Relaxed point defects in K2Na2TlHg2VS8 (P2)

Each is one defect in a periodic cell, named by the atoms that it adds and removes. Nearby atoms may have rearranged, and its site needn't be the most stable one. Unless it was free, the lattice is the bulk crystal's, which may come from another functional.

One interstitial Ag atom (AgHg6K6Na6S24Tl3V3, net moment 1 μB), relaxed in r2SCAN+rVV10 with the lattice free:
49
Lattice="7.5512 0.0394 -7.023 6.874 8.6623 0.0055 19.6928 8.7749 6.9817" pbc="T T T"
S 9.087 2.685 -5.705
S 12.853 5.638 -5.371
S 16.402 7.42 -4.796
S 18.934 9.741 -4.474
Na 7.027 2.746 -3.692
K 10.465 4.56 -3.473
K 17.425 4.663 -3.47
Na 13.994 7.579 -3.487
V 10.638 8.583 -3.485
Na 20.807 11.66 -3.543
V 17.462 8.618 -3.38
S 22.701 9.849 -2.555
S 15.958 9.797 -2.278
S 18.562 7.302 -2.019
S 11.679 7.358 -2.048
S 15.237 5.79 -1.498
S 25.909 11.418 -1.548
S 8.333 5.92 -1.421
S 28.8 14.595 -1.376
S 5.472 2.777 -1.302
S 19.031 11.634 -1.325
Ag 17.348 8.737 -0.359
Hg 23.876 11.217 -0.276
K 20.778 8.916 -0.156
Tl 27.317 13.003 -0.14
Hg 3.496 2.547 -0.004
Tl 6.835 4.487 -0.013
Tl 13.662 4.544 -0.01
Hg 10.251 6.117 0.035
K 13.663 8.806 0.095
Hg 17.117 11.595 0.075
Hg 30.691 14.776 0.109
Hg 16.968 5.85 0.266
S 22.026 11.543 1.223
S 15.17 11.621 1.402
S 12.112 5.793 1.537
S 25.754 13.881 1.647
S 18.135 9.338 1.958
S 15.519 7.157 2.113
S 29.202 16.092 2.17
S 24.955 9.688 2.284
Na 19.958 11.026 3.133
Na 26.719 15.973 3.264
Na 13.285 7.648 3.521
V 16.634 8.504 3.472
K 23.318 13.126 3.632
S 22.062 9.953 4.569
S 24.563 15.95 4.933
K 19.766 8.798 6.892
